Relaxed structures: amorphous Si40B36Al24 oxynitride with 30% N

A learned potential made each cell by melting and quenching, and DFT then relaxed it at 0 K.

A cell of the glass, with its volume free (Al10B14N18O41Si16), relaxed in r2SCAN+rVV10:
99
Lattice="10.6323 0 0 0 10.6323 0 0 0 10.6323" pbc="T T T"
O 8.423 2.416 0.04
O 9.762 6.342 0.297
Si 9.767 3.114 0.692
Si 7.475 1.325 0.756
O 5.934 1.93 0.803
O 10.583 8.832 0.941
O 0.068 1.732 0.99
O 8.074 8.23 0.951
B 5.557 5.042 1.125
Al 3.786 6.98 1.1
O 6.818 4.671 1.221
Si 9.553 7.614 1.272
O 2.313 0.699 1.534
Al 4.124 1.156 1.496
O 3.727 2.857 1.733
O 2.454 7.611 1.901
N 4.801 5.816 2.028
N 9.445 3.849 2.144
O 7.854 1.024 2.288
Al 0.88 1.205 2.543
Al 7.79 4.385 2.64
O 9.68 7.229 2.807
O 1.198 2.943 2.941
O 5.142 0.694 2.979
Si 2.843 3.075 3.098
B 10.362 3.768 3.325
B 4.296 5.526 3.337
Si 2.233 8.335 3.357
O 0.778 9.055 3.402
Al 6.696 1.503 3.457
O 6.684 3.356 3.617
N 3.201 4.598 3.633
N 3.423 9.409 3.655
O 0.18 5.037 3.816
O 8.111 5.57 3.944
O 3.136 1.696 4.035
Si 9.686 6.175 4.015
Si 3.947 0.214 4.109
N 0.153 0.588 4.095
O 9.732 2.972 4.344
B 0.066 9.826 4.251
O 4.341 6.356 4.461
O 1.916 7.103 4.458
Si 2.776 5.778 4.806
Si 10.419 1.817 5.222
N 6.984 1.58 5.253
Si 6.823 3.26 5.318
N 9.833 9.107 5.251
N 9.553 6.676 5.649
B 8.555 9.322 5.632
O 4.56 0.158 5.657
Al 7.964 5.753 5.831
O 1.088 2.499 5.905
O 5.401 3.774 5.887
B 10.262 7.846 6.005
O 7.944 4.051 6.127
O 2.276 5.053 6.141
N 7.409 9.736 6.163
Si 7.874 0.82 6.429
O 9.449 1.165 6.371
O 6.534 6.461 6.437
Al 5.526 9.59 6.707
Si 1.94 3.566 6.774
Al 3.441 0.916 6.962
N 2.167 10.267 7.029
N 0.578 8.055 7.083
B 1.424 9.226 7.075
N 3.376 2.773 7.169
B 5.45 6.61 7.217
Si 4.817 3.719 7.41
N 4.958 7.986 7.472
O 7.333 1.148 7.909
O 1.018 3.999 8.017
N 4.875 5.392 8.02
N 5.028 0.332 8.1
B 6.03 1.454 8.182
B 0.486 7.309 8.357
N 5.683 2.778 8.553
O 10.43 6.166 8.638
Si 5.036 8.201 9.158
B 0.922 3.574 9.294
B 4.425 0.1 9.407
B 4.697 5.628 9.43
O 1.079 7.982 9.403
O 6.648 8.411 9.406
O 9.266 9.14 9.386
O 0.917 10.563 9.73
O 1.831 2.692 9.794
B 10.217 5.563 9.897
O 4.271 9.479 9.89
N 4.422 6.893 10.033
Si 0.179 9.203 10.01
N 10.494 4.149 10.122
O 4.001 1.148 10.243
Al 4.994 2.803 10.214
Si 7.851 9.093 10.217
O 4.884 4.587 10.447
O 7.36 10.594 10.54
Al 1.52 1.232 10.629

A cell of the glass, with its volume free (Al9B14N17O41Si16), relaxed in r2SCAN+rVV10:
97
Lattice="10.3437 0 0 0 10.3437 0 0 0 10.3437" pbc="T T T"
Si 5.064 1.377 0.021
N 2.832 8.943 0.088
N 3.44 1.83 0.432
O 8.597 2.235 0.405
O 7.175 6.738 0.514
O 0.964 0.012 0.689
N 8.896 4.72 0.797
Al 5.379 6.703 0.758
O 7.015 9.345 0.91
B 3.186 2.995 1.009
O 5.019 5.187 1.427
O 5.585 0.916 1.49
Si 8.509 3.286 1.625
Si 8.301 6.087 1.635
Si 3.106 8.336 1.643
O 4.69 7.982 1.713
Al 2.07 0.789 1.778
N 2.807 3.987 1.833
O 2.169 7.117 2.075
O 7.014 3.093 2.233
Si 6.579 10.217 2.241
N 9.653 6.896 2.29
O 8.021 0.455 2.727
B 1.655 3.577 2.688
Si 4.166 4.671 2.662
N 1.341 2.175 2.782
O 9.422 2.95 2.878
O 7.394 5.683 2.896
N 2.774 9.64 2.902
Al 0.96 6.293 2.992
O 1.081 4.609 3.341
B 9.371 7.869 3.257
B 0.005 2.05 3.364
O 4.734 3.295 3.355
O 10.144 8.961 3.463
Si 6.277 3.018 3.636
N 5.721 9.912 3.734
B 8.719 0.371 3.929
O 3.942 5.674 3.903
Si 4.091 9.587 4.074
O 8.354 7.64 4.237
Al 1.373 8.927 4.151
N 9.855 1.104 4.319
Al 7.527 5.882 4.65
O 1.324 7.167 4.658
O 3.903 8.109 4.722
O 6.842 4.104 4.771
N 6.535 1.902 4.94
N 8.08 9.958 5.036
Si 4.485 6.614 5.147
Si 6.498 0.223 5.192
O 3.702 0.259 5.308
O 6.063 6.63 5.292
B 8.294 8.566 5.292
B 6.928 3.043 5.732
O 1.336 9.788 5.756
O 8.714 5.328 5.867
Al 10.136 0.616 6.107
Al 1.882 6.821 6.307
O 8.438 8.07 6.517
N 3.6 6.253 6.591
Si 2.725 10.239 6.581
O 5.989 10.127 6.715
O 0.418 2.095 6.801
N 7.242 3.298 7.088
Si 8.281 4.717 7.283
B 1.579 2.253 7.431
O 9.368 10.055 7.401
O 2.453 1.166 7.519
O 3.312 9.071 7.509
O 5.101 1.8 7.563
O 0.845 7.074 7.603
B 8.566 8.995 7.577
B 5.489 0.512 7.768
O 2.075 3.439 7.946
O 4.959 4.397 8.147
O 7.354 5.686 8.14
Si 5.907 3.11 8.168
Si 4.142 5.803 8.181
O 9.438 4.266 8.333
N 7.748 8.606 8.714
B 0.448 7.41 8.859
B 1.959 4.325 8.961
O 2.792 5.42 9.048
Al 6.959 7.023 9.033
Al 4.046 8.748 9.077
O 7.817 0.788 9.237
N 5 7.046 9.178
N 5.353 10.283 9.197
O 0.63 8.663 9.369
O 10.075 6.51 9.623
Si 7.094 9.769 9.67
N 6.231 2.563 9.785
Si 9.902 4.893 9.759
B 7.587 1.935 9.924
O 1.013 4.186 9.961
B 1.421 9.341 10.253

A cell of the glass, with its volume free (Al9B15N18O41Si16), relaxed in r2SCAN+rVV10:
99
Lattice="10.5561 0 0 0 10.5561 0 0 0 10.5561" pbc="T T T"
B 8.226 0.382 0.369
O 2.148 8.027 0.358
B 3.561 2.809 0.478
Al 6.537 2.919 0.525
Al 0.989 2.373 0.839
O 6.513 9.179 0.805
O 4.82 2.551 0.906
N 7.188 1.132 0.992
O 9.194 10.277 1.025
O 9.576 6.206 1.271
B 6.3 0.052 1.39
O 2.562 2.889 1.374
N 6.343 6.557 1.458
B 5.925 7.947 1.606
Si 1.995 8.65 1.809
O 9.904 4.001 2.074
O 3.038 9.898 2.054
N 10.524 1.757 2.193
Si 10.082 0.14 2.314
N 5.247 0.302 2.263
O 6.437 3.621 2.307
B 9.358 5.262 2.278
B 4.366 9.737 2.319
O 0.58 9.453 2.386
N 4.929 8.379 2.475
Al 5.363 2.122 2.679
B 9.689 2.777 2.725
Al 6.757 5.41 2.999
N 1.9 7.62 3.147
O 2.716 5.298 3.252
N 8.585 5.567 3.409
B 2.9 6.76 3.57
O 8.732 2.554 3.696
O 9.314 10.538 3.742
B 5.064 7.868 3.915
O 6.288 7.015 4.111
Al 0.734 8.622 4.201
B 2.637 4.578 4.287
O 3.972 6.967 4.317
O 6.934 0.612 4.384
Si 8.451 1.152 4.475
N 4.95 2.465 4.472
B 5.581 3.608 4.814
O 5.181 9.024 4.756
N 6.202 4.731 4.947
Si 9.338 5.966 4.886
N 10.004 7.605 4.969
O 1.138 10.016 5.138
O 2.961 0.944 5.232
Si 6.328 9.955 5.347
B 1.594 0.719 5.37
O 2.466 3.972 5.366
O 10.357 4.794 5.402
Si 6.486 6.265 5.61
N 0.653 1.795 5.732
Si 4.352 1.51 5.791
O 7.663 9.157 5.787
Al 0.861 3.601 6.046
O 8.75 1.365 6.086
N 8.105 6.427 6.072
Si 8.792 8.022 6.103
N 5.443 0.31 6.513
B 10.113 1.34 6.555
O 5.49 6.804 6.747
O 4.186 2.537 7.063
O 9.353 8.514 7.562
N 10.128 1.037 7.922
O 1.053 4.079 7.888
B 5.365 10.357 7.884
O 2.27 1.171 8.009
Si 5.131 7.628 8.11
O 1.068 7.101 8.204
O 3.6 7.958 8.277
N 6.015 9.097 8.292
Al 8.427 1.519 8.41
Si 3.692 1.795 8.426
N 8.869 3.368 8.494
Si 0.118 8.33 8.483
O 1.115 9.569 8.6
Si 0.959 0.594 8.767
O 4.703 0.584 8.839
Si 10.207 4.224 8.903
O 6.919 2.385 9.159
B 7.622 3.616 9.173
Si 2.148 4.161 9.283
O 9.746 5.695 9.264
O 5.51 6.602 9.346
Al 2.424 7.276 9.327
O 8.117 0.021 9.545
N 3.324 2.977 9.589
O 2.692 5.568 9.643
Al 7.213 8.999 9.629
O 7.813 7.255 9.965
O 10.082 8.182 10.027
O 0.709 3.757 10.158
N 7.123 4.495 10.192
O 0.95 1.042 10.3
Si 6.592 6.078 10.414
Si 9.377 6.797 10.37

A cell of the glass, with its volume free (Al10B14N18O41Si16), relaxed in r2SCAN+rVV10:
99
Lattice="10.5594 0 0 0 10.5594 0 0 0 10.5594" pbc="T T T"
Al 7.534 4.64 0.017
N 9.477 8.146 0.036
O 0.24 0.184 0.07
O 2.626 9.909 0.296
Si 9.347 0.724 0.43
N 5.754 4.852 0.402
Si 5.696 8.568 0.353
O 9.311 4.954 0.484
O 7.173 7.903 0.474
B 8.31 8.738 0.474
N 8.202 10.131 0.93
N 2.207 1.968 1.079
O 7.329 3.317 1.293
N 0.907 4.374 1.339
O 4.82 2.28 1.351
O 3.385 7.537 1.43
B 3.479 2.406 1.648
Si 5.701 3.655 1.604
B 10.074 4.445 1.616
O 9.59 1.773 1.664
B 1.819 3.281 1.693
O 5.544 9.37 1.858
Al 7.019 10.537 2.251
Si 8.423 2.593 2.393
N 2.977 3.475 2.51
N 9.315 4.019 2.805
Si 2.857 7.422 2.897
O 7.325 1.582 2.984
O 5.378 4.21 3.095
O 1.253 7.443 3.139
O 3.386 6.032 3.543
Si 3.818 4.487 3.586
O 5.936 7.155 3.638
O 3.471 8.769 3.631
Al 5.342 8.778 3.633
O 6.949 9.716 3.791
O 1.079 10.145 4.116
Si 9.344 4.868 4.305
O 0.096 5.773 4.287
B 0.914 6.825 4.315
B 10.336 10.376 4.338
O 8.1 5.866 4.449
O 9.464 9.265 4.403
O 9.866 1.095 4.527
Al 2.655 9.976 4.663
O 3.64 0.942 4.77
Si 6.792 6.675 4.914
O 3.451 3.94 5.042
Si 7.963 9.363 5.032
O 4.996 9.256 5.387
O 9.445 3.796 5.481
O 1.615 7.151 5.466
Al 3.049 2.416 5.647
Al 10.131 2.271 5.747
O 5.885 5.613 5.78
N 7.164 8.103 5.86
O 8.027 0.046 6.065
O 1.338 1.999 6.148
Al 4.587 0.293 6.217
B 2.046 6.193 6.376
B 5.849 8.683 6.532
O 3.354 6.1 6.641
N 2.707 10.082 6.617
O 4.427 2.111 6.857
O 1.109 5.426 7.029
Si 4.933 5.994 7.018
O 10.472 10.286 7.232
O 5.751 10.081 7.301
Si 8.953 0.183 7.373
Al 1.363 0.652 7.364
O 9.13 1.918 7.356
N 5.295 7.624 7.478
B 2.859 9.159 7.563
O 2.28 3.601 7.994
B 1.271 4.52 8.035
Si 5.095 3.01 8.204
N 5.055 4.815 8.296
N 6.537 2.135 8.531
Si 8.183 2.602 8.635
B 4.481 7.896 8.619
N 3.118 8.406 8.604
O 8.129 10.252 8.629
Al 6.457 0.194 8.767
B 2.669 2.519 8.819
N 1.878 1.355 8.949
N 8.436 4.243 8.989
O 3.958 2.586 9.306
N 0.486 4.647 9.264
B 9.683 4.605 9.596
O 8.855 1.81 9.878
Si 4.64 5.53 9.907
O 5.581 9.833 9.927
N 4.766 7.313 9.959
O 3.085 5.095 10.29
Si 1.789 0.676 10.541
Si 1.493 5.344 10.538
N 1.279 7.021 10.468
B 0.055 7.606 10.534
Al 2.751 8.206 10.494

A cell of the glass, with its volume free (Al9B14N17O41Si16), relaxed in r2SCAN+rVV10:
97
Lattice="10.4031 0 0 0 10.4031 0 0 0 10.4031" pbc="T T T"
N 8.102 3.172 0.011
O 9.532 7.545 0.046
B 8.112 0.052 0.069
N 4.901 6.826 0.319
O 7.397 5.797 0.408
O 9.111 0.591 0.623
Si 3.473 0.706 0.587
O 0.344 2.724 0.571
O 5.093 1.26 0.687
Si 9.268 2.243 0.889
O 2.482 9.923 1.044
Si 7.423 4.32 1.11
O 2.98 5.02 1.083
O 5.807 3.839 1.329
Al 4.686 5.215 1.256
B 2.209 6.111 1.35
O 0.84 6.048 1.351
B 4.239 7.604 1.38
Si 10.179 7.274 1.551
N 2.844 7.426 1.651
Al 5.195 2.135 2.323
Si 2.094 8.891 2.259
O 5.034 8.197 2.358
N 0.442 8.624 2.405
O 3.544 1.291 2.485
O 9.001 2.182 2.483
N 8.286 4.603 2.534
N 8.867 7.083 2.575
O 5.015 5.899 2.909
B 8.159 5.993 3.063
Si 9.186 3.48 3.448
B 4.919 7.25 3.356
Al 9.337 8.594 3.528
B 2.983 0.621 3.619
O 0.387 3.648 3.596
N 6.368 1.543 3.669
N 2.88 9.565 3.664
O 8.183 9.843 3.65
O 4.979 3.362 3.795
O 2.755 4.769 3.973
O 7.367 6.136 4.154
Al 4.39 4.935 4.31
Si 7.129 0.261 4.503
B 5.891 2.589 4.495
Si 1.321 4.532 4.565
O 0.584 5.972 4.622
O 2.549 1.363 4.674
N 4.495 7.414 4.713
O 8.649 3.378 4.968
Si 3.296 8.656 5.099
O 5.933 9.742 5.128
O 9.461 7.905 5.256
Al 8.015 6.692 5.632
O 1.877 7.962 5.577
B 5.409 6.69 5.723
Si 0.492 7.153 5.684
O 6.138 2.883 5.835
O 5.137 5.345 5.848
O 7.804 0.857 5.887
B 1.93 1.096 5.911
O 0.855 0.311 6.135
O 1.401 3.986 6.095
B 8.734 3.944 6.228
O 6.493 7.253 6.292
N 8.993 5.346 6.408
B 5.386 9.567 6.368
N 3.952 9.451 6.476
Si 7.191 1.955 6.889
O 2.497 1.79 6.972
Si 2.29 3.371 7.311
N 8.425 3.067 7.364
N 0.269 6.792 7.41
Al 5.384 3.669 7.476
O 6.176 9.539 7.535
O 3.718 4.016 7.565
B 9.616 5.76 7.631
Al 0.212 10.312 7.751
O 8.982 9.616 7.852
N 6.011 1.913 8.082
B 0.873 7.81 8.098
Al 3.285 9.221 8.182
N 1.451 8.956 8.349
Si 7.535 9.136 8.357
O 6.485 4.557 8.525
O 3.944 7.545 8.456
O 1.409 3.545 8.664
Si 7.99 3.963 8.79
O 7.552 7.569 8.783
O 0.426 1.135 8.935
N 9.108 5.318 8.895
Al 5.624 0.739 9.371
B 4.466 7.101 9.506
O 4.031 10.267 9.453
Si 1.226 2.299 9.681
Si 8.391 6.589 9.778
N 7.08 10.011 9.806
O 2.679 1.925 10.297

A cell of the glass, with its volume free (Al10B14N18O41Si16), relaxed in r2SCAN+rVV10:
99
Lattice="10.4753 0 0 0 10.4753 0 0 0 10.4753" pbc="T T T"
O 10.248 2.627 0.148
Si 3.88 4.649 0.146
N 9.866 7.899 0.06
O 2.338 1.758 0.165
Al 0.864 6.45 0.206
Al 3.462 7.322 0.188
O 2.615 5.701 0.298
O 1.807 7.998 0.273
O 4.951 5.948 0.396
Si 0.601 9.094 0.573
O 4.536 0.644 0.669
Si 5.298 9.743 1.028
Si 6.459 5.621 1.089
O 4.289 8.498 1.053
N 4.21 3.459 1.254
Al 9.394 2.382 1.588
O 7.033 7.032 1.653
Al 2.815 2.319 1.83
O 0.387 6.013 1.773
O 7.714 2.203 2.063
B 5.224 3.484 2.203
O 9.11 4.162 2.246
O 0.897 9.296 2.171
O 1.749 3.62 2.287
N 6.288 4.477 2.396
O 5.79 10.04 2.552
O 10.167 1.328 2.659
B 7.846 7.428 2.707
Si 7.668 3.572 2.902
Si 9.882 5.506 2.879
O 2.321 1.194 3.104
O 5.102 2.503 3.236
O 8.684 6.505 3.273
N 7.794 8.715 3.313
B 6.755 9.733 3.392
Si 1.41 9.074 3.719
Si 0.837 1.207 3.753
Al 1.831 4.082 3.901
O 3.04 9.177 4.024
O 0.862 7.699 4.304
B 4.832 3.216 4.373
N 0.088 4.978 4.358
N 8.214 3.438 4.6
O 3.608 3.721 4.633
B 8.145 9.261 4.622
O 0.701 2.606 4.677
O 2.463 5.614 4.691
N 0.621 10.273 4.689
N 7.104 10.287 4.723
O 5.849 3.639 5.17
Si 9.89 3.619 5.187
O 5.221 8.213 5.178
Si 3.968 9.271 5.339
B 7.071 3.084 5.371
Al 0.936 6.376 5.362
N 9.098 8.905 5.646
B 10.397 9.591 5.793
Si 3.436 5.065 5.917
N 4.612 0.284 6.039
Si 6.349 0.451 6.101
O 4.798 5.882 6.24
O 7.334 6.899 6.183
O 7.001 2.04 6.273
Si 5.731 7.209 6.373
O 9.971 6.5 6.627
Si 8.734 7.591 6.642
O 3.112 8.629 6.591
N 10.202 3.663 6.845
O 2.132 6.198 6.847
O 3.173 3.862 6.958
O 0.504 9.396 7.03
B 4.151 0.633 7.434
N 9.354 1.293 7.406
B 10.354 2.355 7.529
N 6.851 0.189 7.714
O 5.615 7.93 7.812
Si 7.783 1.688 7.891
Al 10.167 5.152 7.862
B 3.42 8.716 7.904
B 3.727 3.248 8.044
Al 0.154 0.184 8.15
N 4.052 1.86 8.14
B 2.075 6.6 8.135
N 1.017 1.909 8.306
O 8.565 7.966 8.287
N 3.948 9.952 8.469
O 3.046 7.51 8.677
Al 5.953 9.432 8.681
N 7.542 2.998 8.816
O 1.003 6.087 8.855
O 3.894 4.118 9.117
O 8.987 5.079 9.06
B 7.913 4.217 9.369
B 9.161 7.912 9.436
Al 3.677 0.968 9.708
Si 0.841 1.647 9.959
N 0.451 10.417 10.007
O 6.395 9.429 10.345
O 7.179 4.839 10.406
